Relaxed structures from a DFT study of these cases:
- an O vacancy with added S near the interface of amorphous HfO2 on amorphous InGa3Zn2O8
- an O vacancy near the interface of amorphous HfO2 on amorphous InGa3Zn2O8

They can include metastable forms and reference structures, such as a clean host or a free molecule. Learned potentials proposed many of the starting structures, and made any amorphous part.

A periodic cell (Ga30Hf40In10O159SZn20, charge +2), relaxed in r2SCAN:
260
Lattice="11 0 0 0 11 0 0 0 25.96" pbc="T T T"
Ga 0.891 4.823 0.205
O 0.617 1.268 0.395
Ga 1.837 9.295 0.567
O 4.536 5.694 0.702
O 0.662 7.898 0.716
O 4.312 10.96 0.666
O 10.257 5.785 0.929
O 3.5 8.428 0.908
Zn 4.772 1.87 0.994
In 9.737 2.405 1.115
O 7.66 9.923 1.333
Zn 7.266 0.828 1.717
O 1.839 5.467 1.7
O 7.22 5.852 1.665
Zn 7.113 7.938 1.813
In 9.764 9.828 1.854
O 1.01 10.291 1.929
Ga 1.402 1.252 2.138
O 6.223 2.603 2.132
Zn 5.743 4.562 2.076
Ga 4.52 9.752 2.106
O 3.158 1.991 2.171
Ga 0.502 6.752 2.26
O 9.118 7.785 2.301
O 0.591 2.994 2.385
O 9.315 0.842 2.497
Ga 8.912 5.555 2.518
In 3.462 6.749 2.466
O 8.885 3.683 2.561
Zn 2.664 3.807 2.703
O 5.245 8.053 2.846
O 5.77 0.044 2.998
O 1.696 7.839 3.143
O 4.263 4.906 3.362
O 10.595 5.761 3.547
O 3.336 10.137 3.464
Zn 7.551 2.816 3.634
Zn 4.05 0.979 3.704
Ga 1.495 9.636 3.74
Ga 0.204 4.048 3.883
O 10.306 9.647 4.014
O 1.18 0.727 4.051
O 8.161 6.072 4.232
In 10.095 0.806 4.521
In 9.083 7.944 4.472
Ga 6.766 10.644 4.473
O 1.935 4.244 4.56
Ga 5.452 7.888 4.697
O 7.118 8.876 4.666
O 8.027 0.986 4.938
O 3.455 6.901 4.88
O 10.273 2.968 5.042
O 6.603 3.57 5.076
Ga 3.49 5.055 5.158
O 3.698 1.935 5.269
Ga 7.218 5.204 5.5
O 1.628 9.318 5.602
O 5.883 6.429 5.687
O 5.899 0.227 5.986
In 1.911 1.228 6.013
Zn 5.076 2.889 6.139
Ga 2.764 8.024 6.147
O 4.584 8.702 6.325
O 9.746 7.917 6.442
O 10.832 0.349 6.561
Zn 0.009 9.347 6.671
Ga 7.475 1.101 6.771
Ga 10.494 3.414 6.806
O 4.093 4.511 6.83
Ga 4.746 10.387 7.109
O 7.961 5.236 7.215
O 1.099 2.66 7.313
O 10.569 5.159 7.325
O 3.039 0.017 7.403
Zn 5.689 7.264 7.367
O 6.332 2.338 7.545
O 9.133 2.325 7.56
Ga 9.159 6.626 7.596
O 2.049 7.475 7.754
O 8.345 10.784 7.816
Ga 9.968 0.655 8.244
O 7.389 7.687 8.25
Zn 0.958 5.918 8.308
In 7.728 3.63 8.575
O 5.775 10.444 8.619
Ga 4.263 4.688 8.742
O 0.376 9.892 8.671
O 4.557 6.663 8.818
Ga 7.444 9.464 8.867
Ga 2.204 10.349 8.908
Zn 1.84 2.67 9
Zn 5.484 1.542 9.155
O 3.824 2.909 9.177
O 10.207 6.958 9.193
Ga 2.888 7.413 9.493
O 6.078 4.656 9.562
O 2.406 5.509 9.645
O 3.477 9.204 9.609
O 1.994 0.799 9.977
O 7.235 2.03 10.01
Ga 10.718 8.743 10.01
O 9.948 1.086 10.1
In 6.29 6.728 10.126
O 8.948 9.366 10.145
O 8.961 4.166 10.307
O 6.421 8.913 10.525
Ga 9.553 5.905 10.619
O 1.325 7.895 10.61
Ga 4.848 9.957 10.71
O 4.9 0.782 10.82
O 1.246 3.166 10.765
Ga 8.309 0.928 11.03
O 8.124 6.883 11.142
Zn 0.564 0.494 11.192
In 3.346 2.053 11.217
Zn 7.199 3.496 11.336
Ga 1.907 4.836 11.429
O 10.986 5.328 11.613
O 4.854 6.876 11.705
Ga 7.956 8.82 11.7
In 10.279 3.147 11.825
O 3.636 4.07 11.783
O 0.103 9.696 11.892
O 7.853 10.666 12.283
O 4.465 9.525 12.446
O 8.157 2.132 12.505
Ga 1.098 8.1 12.489
Ga 4.67 5.304 12.569
O 10.938 1.415 12.836
O 2.079 6.359 12.844
O 2.73 1.012 12.909
S 6.925 5.073 12.899
Zn 5.572 8.145 13.149
O 1.287 3.786 13.341
O 10.515 7.432 13.291
O 7.484 8.266 13.384
Zn 10.337 10.53 13.462
O 9.653 4.127 13.657
Hf 0.155 5.522 13.746
Zn 3.294 10.289 13.653
Hf 7.458 0.856 14.113
Hf 1.547 2.012 14.137
O 2.002 8.655 14.097
O 6.857 4.082 14.2
O 4.23 5.261 14.408
Zn 8.859 7.563 14.467
Hf 3.039 6.99 14.785
O 8.984 10.755 14.825
O 5.729 1.911 14.904
O 0.597 0.023 15.018
O 4.883 7.889 14.973
O 6.193 10.497 15.209
O 3.238 2.597 15.344
O 9.734 5.949 15.319
O 8.537 2.146 15.387
Hf 5.079 3.756 15.448
Hf 8.629 4.153 15.423
O 1.431 5.77 15.387
O 3.142 10.619 15.551
O 0.641 2.401 15.987
Hf 10.077 1.015 16.153
O 7.88 7.75 16.248
Hf 4.732 0.61 16.264
Hf 6.156 8.816 16.339
Hf 1.401 9.542 16.258
O 6.884 4.613 16.555
O 2.678 7.847 16.602
O 10.862 7.963 16.681
Hf 0.113 5.944 16.911
O 9.879 4.237 17.069
Hf 2.269 2.944 17.188
O 4.348 3.865 17.294
O 10.4 10.388 17.354
O 4.902 9.89 17.616
O 6.09 1.316 17.671
O 5.405 7.362 17.709
Hf 9.155 8.595 17.732
O 3.563 1.519 17.858
O 1.615 4.691 17.928
O 7.55 9.807 17.897
O 9.579 1.705 18.011
Hf 6.75 5.96 18.015
O 2.157 10.046 17.988
Hf 3.54 8.228 18.442
O 1.191 1.959 18.655
O 8.364 6.898 18.736
Hf 5.282 2.819 18.885
Hf 10.413 3.427 18.915
O 10.759 5.861 18.933
O 1.635 7.696 19.181
Hf 6.549 0.065 19.31
Hf 10.113 0.211 19.329
Hf 2.742 0.467 19.43
O 5.975 4.815 19.355
O 3.696 6.362 19.52
O 10.095 8.94 19.492
O 8.828 4.325 19.841
O 6.983 2.17 19.878
Hf 1.706 5.735 19.865
O 4.734 0.975 20.034
O 3.464 9.514 20.101
O 0.866 10.842 20.285
O 8.368 10.892 20.27
O 4.144 3.414 20.439
O 10.001 1.969 20.499
O 0.704 3.964 20.462
Hf 9.452 6.222 20.466
Hf 0.873 8.824 20.672
O 6.219 9.706 20.919
Hf 4.633 5.309 21.136
O 2.454 1.59 21.204
O 0.293 6.815 21.301
Hf 7.764 3.284 21.368
O 8.225 7.568 21.376
Hf 0.639 2.238 21.605
O 2.602 5.624 21.701
O 6.572 4.861 21.861
O 5.303 7.144 21.931
Hf 4.453 9.059 21.888
Hf 8.148 9.548 21.854
O 10.297 9.491 21.994
Hf 4.276 2.025 22.079
O 2.321 8.438 22.139
O 9.02 5.227 22.236
O 6.29 2.171 22.524
O 4.307 10.963 22.551
O 4.218 3.994 22.895
Hf 7.189 6.574 22.882
O 8.752 2.686 23.046
Hf 1.661 6.753 23.104
O 0.51 3.421 23.195
O 0.473 0.887 23.271
O 7.186 8.618 23.466
O 8.68 10.672 23.54
Hf 10.687 10.135 23.834
Hf 9.664 4.317 23.951
O 0.32 8.175 23.96
O 4.319 8.89 24.026
O 3.207 1.693 24.053
Hf 7.14 2.131 24.44
O 5.833 5.919 24.429
O 3.139 6.341 24.389
O 0.334 5.747 24.495
O 8.605 6.364 24.511
Hf 3.936 10.825 24.583
O 6.091 0.253 24.697
Hf 1.297 2.148 24.712
Hf 4.161 4.441 24.814
O 1.933 10.246 24.967
O 8.053 3.848 25.143
Hf 7.495 9.895 25.168
O 5.434 2.959 25.391
Hf 10.2 7.309 25.398
Hf 4.669 7.418 25.371
O 2.356 3.795 25.504
O 10.707 3.452 25.566
O 9.611 9.339 25.562
Zn 7.245 5.468 25.771
O 8.239 1.195 25.907
O 6.376 8.268 25.941

A periodic cell (Ga30Hf40In10O159SZn20, charge +3, net moment 1 μB), relaxed in r2SCAN:
260
Lattice="11 0 0 0 11 0 0 0 25.96" pbc="T T T"
Ga 0.894 4.825 0.209
O 0.617 1.266 0.392
Ga 1.843 9.297 0.566
O 4.543 5.696 0.702
O 0.666 7.902 0.72
O 4.321 10.959 0.668
O 10.262 5.788 0.929
O 3.506 8.43 0.91
Zn 4.779 1.871 0.99
In 9.739 2.403 1.112
O 7.667 9.921 1.336
Zn 7.27 0.824 1.722
O 1.845 5.469 1.704
O 7.228 5.855 1.67
Zn 7.12 7.939 1.81
In 9.772 9.828 1.856
O 1.017 10.293 1.931
Ga 1.408 1.252 2.132
O 6.226 2.604 2.136
Zn 5.748 4.563 2.071
Ga 4.527 9.752 2.109
O 3.164 1.99 2.17
Ga 0.51 6.757 2.262
O 9.124 7.787 2.309
O 0.601 2.994 2.379
O 9.321 0.84 2.498
Ga 8.921 5.556 2.518
In 3.469 6.749 2.461
O 8.897 3.684 2.562
Zn 2.67 3.807 2.699
O 5.253 8.052 2.846
O 5.782 0.042 3.007
O 1.704 7.84 3.15
O 4.27 4.903 3.365
O 10.603 5.763 3.548
O 3.348 10.137 3.473
Zn 7.557 2.821 3.626
Zn 4.064 0.985 3.694
Ga 1.507 9.638 3.739
Ga 0.211 4.049 3.871
O 10.315 9.647 4.029
O 1.189 0.725 4.051
O 8.179 6.065 4.247
In 10.104 0.808 4.518
In 9.088 7.944 4.472
Ga 6.774 10.64 4.482
O 1.939 4.241 4.563
Ga 5.462 7.879 4.693
O 7.122 8.87 4.682
O 8.038 0.98 4.944
O 3.467 6.9 4.879
O 10.282 2.966 5.032
O 6.628 3.56 5.09
Ga 3.493 5.052 5.154
O 3.72 1.927 5.271
Ga 7.226 5.199 5.505
O 1.639 9.325 5.61
O 5.883 6.415 5.684
O 5.92 0.22 6.009
In 1.931 1.214 6.002
Zn 5.089 2.892 6.135
Ga 2.776 8.028 6.136
O 4.597 8.688 6.343
O 9.744 7.917 6.45
O 10.847 0.357 6.572
Zn 0.002 9.358 6.65
Ga 7.492 1.106 6.77
Ga 10.53 3.403 6.789
O 4.094 4.511 6.839
Ga 4.758 10.375 7.113
O 1.145 2.676 7.29
O 10.551 5.142 7.339
O 7.921 5.258 7.255
O 3.058 0.017 7.413
Zn 5.699 7.244 7.363
O 6.353 2.357 7.548
O 9.169 2.323 7.558
Ga 9.158 6.626 7.599
O 2.096 7.455 7.754
O 8.355 10.786 7.823
Ga 9.981 0.65 8.257
Zn 0.958 5.937 8.269
O 7.374 7.69 8.281
In 7.785 3.616 8.565
O 5.77 10.434 8.645
Ga 4.186 4.677 8.747
O 0.396 9.878 8.665
O 4.61 6.593 8.845
Ga 7.458 9.473 8.876
Ga 2.217 10.333 8.904
Zn 1.847 2.619 8.987
Zn 5.5 1.525 9.131
O 3.842 2.9 9.182
O 10.22 6.95 9.188
Ga 2.909 7.405 9.495
O 2.424 5.498 9.621
O 3.502 9.19 9.613
O 6.156 4.578 9.763
O 7.309 1.93 9.931
O 2.008 0.783 9.979
Ga 10.741 8.741 10.008
O 9.99 1.091 10.119
In 6.318 6.739 10.141
O 8.969 9.356 10.132
O 8.964 4.136 10.341
Ga 9.567 5.886 10.601
O 1.346 7.879 10.606
O 6.46 8.944 10.567
O 1.277 3.165 10.745
Ga 4.872 9.982 10.697
O 4.934 0.815 10.83
Ga 8.355 0.911 11.055
O 8.154 6.873 11.14
Zn 0.602 0.478 11.236
In 3.346 2.047 11.22
Zn 7.05 3.396 11.219
Ga 1.912 4.843 11.406
O 0.007 5.332 11.595
O 4.873 6.909 11.715
Ga 8.013 8.793 11.703
In 10.333 3.171 11.787
O 3.632 4.069 11.783
O 0.106 9.68 11.887
O 8.103 10.632 12.357
O 7.834 2.123 12.492
Ga 1.095 8.096 12.483
O 4.5 9.594 12.45
Ga 4.601 5.349 12.566
O 10.829 1.421 12.83
S 6.913 5.033 12.83
O 2.091 6.337 12.832
O 2.634 0.979 12.859
Zn 5.565 8.198 13.159
O 1.231 3.745 13.331
O 10.515 7.421 13.285
O 7.486 8.195 13.369
Zn 10.204 10.524 13.42
O 9.599 4.135 13.62
Zn 3.265 10.289 13.642
Hf 0.146 5.505 13.739
Hf 1.5 1.972 14.148
O 2.01 8.656 14.072
Hf 7.409 0.847 14.161
O 6.839 4.243 14.192
O 4.231 5.289 14.402
Zn 8.894 7.594 14.504
Hf 3.024 7.009 14.795
O 5.725 1.956 14.924
O 8.922 10.727 14.899
O 0.536 0.019 14.983
O 4.87 7.904 14.97
O 6.137 10.5 15.182
O 3.193 2.624 15.321
O 9.741 5.94 15.31
O 8.514 2.152 15.357
Hf 8.647 4.153 15.445
O 1.423 5.765 15.374
Hf 5.021 3.767 15.461
O 3.079 10.677 15.531
O 0.608 2.387 15.989
Hf 10.041 0.999 16.157
O 7.875 7.749 16.245
Hf 4.702 0.604 16.282
Hf 6.148 8.819 16.345
Hf 1.367 9.565 16.264
O 6.884 4.606 16.529
O 2.644 7.862 16.596
O 10.835 7.968 16.666
Hf 0.116 5.954 16.913
O 9.883 4.239 17.065
Hf 2.233 2.939 17.189
O 4.322 3.871 17.293
O 10.412 10.389 17.36
O 4.858 9.887 17.567
O 6.073 1.308 17.671
O 5.399 7.364 17.695
Hf 9.141 8.602 17.743
O 3.545 1.528 17.857
O 1.608 4.695 17.92
O 7.523 9.806 17.893
O 9.553 1.704 18.01
Hf 6.747 5.962 18.002
O 2.142 10.057 17.985
Hf 3.521 8.228 18.442
O 1.164 1.952 18.651
O 8.352 6.903 18.733
Hf 5.276 2.822 18.889
Hf 10.398 3.429 18.926
O 10.749 5.864 18.928
O 1.622 7.702 19.178
Hf 6.563 0.087 19.334
Hf 10.127 0.223 19.333
O 5.967 4.819 19.335
Hf 2.743 0.466 19.44
O 3.686 6.367 19.514
O 10.087 8.949 19.492
O 8.813 4.329 19.833
O 6.981 2.178 19.875
Hf 1.698 5.74 19.869
O 4.735 0.98 20.031
O 3.48 9.518 20.085
O 0.873 10.84 20.295
O 8.38 10.9 20.273
O 4.146 3.42 20.441
O 10 1.977 20.502
O 0.698 3.968 20.455
Hf 9.444 6.222 20.47
Hf 0.859 8.822 20.684
O 6.226 9.722 20.924
Hf 4.627 5.316 21.137
O 2.455 1.603 21.197
O 0.287 6.814 21.3
Hf 7.761 3.292 21.378
O 8.227 7.572 21.377
Hf 0.639 2.244 21.612
O 2.598 5.627 21.699
O 6.567 4.87 21.851
O 5.302 7.151 21.927
Hf 4.454 9.065 21.889
Hf 8.153 9.552 21.861
O 10.299 9.49 22
Hf 4.274 2.034 22.088
O 2.325 8.439 22.128
O 9.014 5.219 22.23
O 6.29 2.179 22.522
O 4.302 10.969 22.548
O 4.218 4.003 22.895
Hf 7.187 6.578 22.884
O 8.752 2.69 23.05
Hf 1.665 6.755 23.11
O 0.514 3.429 23.196
O 0.477 0.891 23.271
O 7.19 8.62 23.467
O 8.686 10.675 23.544
Hf 10.694 10.139 23.842
Hf 9.664 4.323 23.956
O 0.33 8.18 23.962
O 4.322 8.895 24.023
O 3.211 1.7 24.053
Hf 7.143 2.133 24.444
O 5.838 5.923 24.429
O 3.143 6.346 24.39
O 0.339 5.751 24.496
O 8.613 6.362 24.506
Hf 3.941 10.829 24.583
O 6.094 0.256 24.692
Hf 1.3 2.153 24.714
Hf 4.163 4.444 24.818
O 1.938 10.251 24.968
O 8.057 3.849 25.15
Hf 7.5 9.9 25.172
O 5.437 2.962 25.391
Hf 10.206 7.311 25.398
Hf 4.674 7.424 25.37
O 2.359 3.798 25.508
O 10.71 3.454 25.566
O 9.617 9.341 25.564
Zn 7.251 5.472 25.774
O 8.238 1.193 25.911
O 6.382 8.271 25.94

A periodic cell (Ga30Hf40In10O159SZn20), relaxed in r2SCAN:
260
Lattice="11 0 0 0 11 0 0 0 25.96" pbc="T T T"
O 6.271 8.429 0.025
Ga 0.875 4.845 0.189
O 0.638 1.326 0.373
Ga 1.818 9.358 0.553
O 4.517 5.744 0.746
O 4.283 10.989 0.662
O 0.512 8.082 0.844
O 10.286 5.832 0.941
O 3.447 8.458 0.917
Zn 4.789 1.885 0.984
In 9.751 2.439 1.085
O 7.725 9.967 1.322
Zn 7.304 0.856 1.707
O 1.84 5.516 1.674
O 7.185 5.861 1.702
Zn 7.094 7.973 1.778
In 9.816 9.809 1.815
O 1.071 10.375 1.939
Ga 1.422 1.297 2.122
O 6.242 2.616 2.134
Zn 5.727 4.569 2.086
Ga 4.514 9.768 2.087
O 3.176 2.029 2.17
Ga 0.521 6.78 2.27
O 9.042 7.779 2.321
O 0.608 3.039 2.365
O 9.365 0.862 2.46
O 8.918 3.728 2.545
Ga 8.905 5.617 2.514
In 3.477 6.764 2.474
Zn 2.643 3.841 2.688
O 5.241 8.075 2.856
O 5.785 0.055 2.962
O 1.724 7.858 3.156
O 4.251 4.892 3.372
O 3.369 10.16 3.484
Zn 7.584 2.855 3.615
O 10.6 5.804 3.556
Zn 4.068 1.007 3.693
Ga 1.527 9.664 3.731
Ga 0.174 4.073 3.868
O 10.332 9.64 3.969
O 1.198 0.765 4.055
O 8.177 6.064 4.26
Ga 6.767 10.648 4.441
In 10.11 0.799 4.49
In 9.082 7.952 4.475
O 1.905 4.26 4.555
Ga 5.468 7.888 4.707
O 7.123 8.886 4.675
O 8.039 0.975 4.907
O 3.467 6.886 4.873
O 10.254 2.973 5.017
O 6.614 3.564 5.066
Ga 3.471 5.041 5.154
O 3.7 1.964 5.258
Ga 7.22 5.197 5.514
O 1.647 9.322 5.59
O 5.895 6.433 5.703
O 5.888 0.237 5.946
In 1.923 1.242 6.013
Zn 5.086 2.896 6.14
Ga 2.769 8.013 6.128
O 4.588 8.683 6.325
O 9.765 7.9 6.433
O 10.848 0.325 6.524
Ga 7.488 1.091 6.742
Zn 0.038 9.315 6.668
Ga 10.47 3.411 6.786
O 4.094 4.516 6.818
Ga 4.749 10.377 7.074
O 7.963 5.202 7.219
O 1.07 2.649 7.311
O 10.551 5.152 7.302
O 3.048 0.015 7.391
Zn 5.677 7.22 7.409
O 6.338 2.316 7.531
O 9.12 2.297 7.523
Ga 9.126 6.632 7.604
O 2.048 7.445 7.719
O 8.353 10.746 7.756
Ga 9.977 0.621 8.185
O 7.428 7.654 8.194
Zn 0.924 5.909 8.3
In 7.732 3.604 8.589
O 0.394 9.841 8.641
O 5.801 10.404 8.565
Ga 4.233 4.662 8.74
Ga 7.443 9.418 8.821
O 4.55 6.635 8.862
Ga 2.209 10.338 8.898
Zn 1.755 2.676 9.026
Zn 5.524 1.484 9.116
O 3.771 2.882 9.114
O 10.197 6.94 9.201
O 6.043 4.6 9.512
Ga 2.861 7.391 9.468
O 2.351 5.493 9.622
O 3.478 9.178 9.571
O 1.995 0.78 9.978
O 10.01 0.996 10.018
O 7.286 1.932 9.974
Ga 10.698 8.732 10.005
O 8.912 9.407 10.133
In 6.301 6.606 10.206
O 8.918 4.138 10.315
O 6.392 8.811 10.448
Ga 9.54 5.852 10.638
O 1.324 7.89 10.591
O 4.881 0.726 10.732
Ga 4.867 9.902 10.677
O 1.175 3.156 10.783
Ga 8.392 0.791 10.941
In 3.385 2.063 11.138
O 8.15 6.883 11.126
Zn 0.566 0.489 11.19
Zn 7.285 3.305 11.35
Ga 1.857 4.844 11.444
O 3.585 4.081 11.684
O 10.932 5.309 11.693
Ga 7.897 8.806 11.671
O 4.939 6.758 11.799
O 0.052 9.647 11.838
In 10.332 3.106 12.042
O 7.593 10.675 12.176
O 8.512 1.984 12.413
O 4.49 9.447 12.402
Ga 4.761 5.128 12.55
Ga 1.103 8.082 12.481
O 2.051 6.373 12.798
O 2.996 1.125 12.937
O 0.178 1.303 12.929
S 6.734 4.38 13.119
Zn 5.625 8.078 13.153
O 1.326 3.822 13.327
O 10.554 7.441 13.394
O 7.532 8.221 13.354
Zn 10.345 10.464 13.446
Zn 3.393 10.309 13.605
O 9.732 4.126 13.849
Hf 0.17 5.537 13.862
Hf 7.393 0.88 14.037
O 2.092 8.676 14.031
Hf 1.784 2.108 14.131
O 4.177 5.263 14.345
Zn 8.938 7.585 14.502
Hf 3.104 6.955 14.672
O 8.831 10.734 14.675
O 5.683 1.946 14.897
O 4.889 7.904 14.943
O 0.258 10.507 15.142
O 6.139 10.516 15.216
O 8.491 2.154 15.318
Hf 5.206 3.847 15.344
O 1.573 5.743 15.332
O 3.022 10.848 15.434
O 3.174 2.894 15.524
O 9.943 5.947 15.599
O 0.674 1.929 15.822
Hf 8.861 4.165 15.758
O 6.978 4.961 15.839
Hf 9.941 0.844 16.076
O 8.007 7.921 16.143
Hf 1.518 9.43 16.174
Hf 4.716 0.608 16.267
Hf 6.167 8.752 16.355
O 2.689 7.687 16.584
O 10.946 8.07 16.796
O 10.913 4.036 16.963
Hf 0.561 6.135 17.047
Hf 1.857 2.97 17.202
O 5.153 4.027 17.3
O 4.732 9.793 17.474
O 9.937 10.39 17.523
O 5.479 7.216 17.62
O 6.024 1.192 17.704
O 8.42 4.271 17.751
Hf 9.072 8.491 17.804
O 3.485 1.761 17.875
O 9.562 1.84 17.863
Hf 6.773 5.568 17.911
O 2.066 10.088 17.925
O 2.109 4.839 17.988
O 7.332 9.597 18.004
Hf 3.656 8.077 18.409
O 1.044 1.774 18.66
O 8.193 6.816 18.718
Hf 5.246 2.763 18.908
Hf 10.061 3.638 18.869
O 10.732 5.747 18.902
O 1.682 7.537 19.046
Hf 10.158 0.453 19.234
Hf 2.691 0.462 19.347
Hf 6.546 10.999 19.332
O 6.154 4.641 19.584
O 3.849 6.388 19.633
O 10.11 8.4 19.585
O 6.965 2.062 19.86
Hf 1.791 5.632 19.914
O 4.664 0.925 20.016
O 3.447 9.426 20.021
O 8.456 10.802 20.144
O 0.805 10.747 20.217
O 0.751 3.912 20.322
O 8.889 4.509 20.289
O 9.881 2.085 20.452
O 4.129 3.428 20.474
Hf 9.45 6.479 20.467
Hf 0.907 8.744 20.543
O 6.204 9.785 20.98
O 2.378 1.565 21.155
Hf 4.729 5.319 21.216
Hf 7.588 3.317 21.294
O 0.397 6.761 21.293
O 8.066 7.686 21.349
Hf 0.58 2.301 21.508
O 2.667 5.604 21.748
Hf 8.155 9.628 21.846
Hf 4.41 9.053 21.859
O 5.298 7.19 22.005
O 10.297 9.439 21.976
Hf 4.196 2.013 22.055
O 6.62 4.923 22.071
O 2.312 8.44 22.096
O 6.209 2.16 22.52
O 9.125 5.72 22.506
O 4.243 10.962 22.535
O 8.692 2.817 22.927
O 4.226 3.985 22.933
Hf 7.242 6.695 22.979
O 0.488 3.472 23.119
Hf 1.654 6.774 23.082
O 0.443 0.939 23.229
O 7.19 8.738 23.5
O 8.706 10.769 23.509
Hf 10.706 10.158 23.774
Hf 9.68 4.353 23.854
O 3.182 1.71 24.034
O 0.38 8.209 23.992
O 4.271 8.914 24.017
Hf 7.109 2.216 24.404
O 3.107 6.364 24.42
O 0.32 5.787 24.503
O 5.796 5.983 24.489
Hf 3.936 10.849 24.565
O 6.081 0.321 24.697
Hf 1.278 2.176 24.663
Hf 4.147 4.495 24.819
O 8.456 6.658 24.767
O 1.919 10.296 24.95
O 8.051 3.945 25.054
Hf 7.516 9.974 25.158
O 5.438 3.015 25.411
Hf 10.208 7.353 25.395
Hf 4.638 7.466 25.375
O 10.687 3.492 25.519
O 2.338 3.819 25.484
O 9.63 9.425 25.511
Zn 7.223 5.491 25.807
O 8.22 1.29 25.88
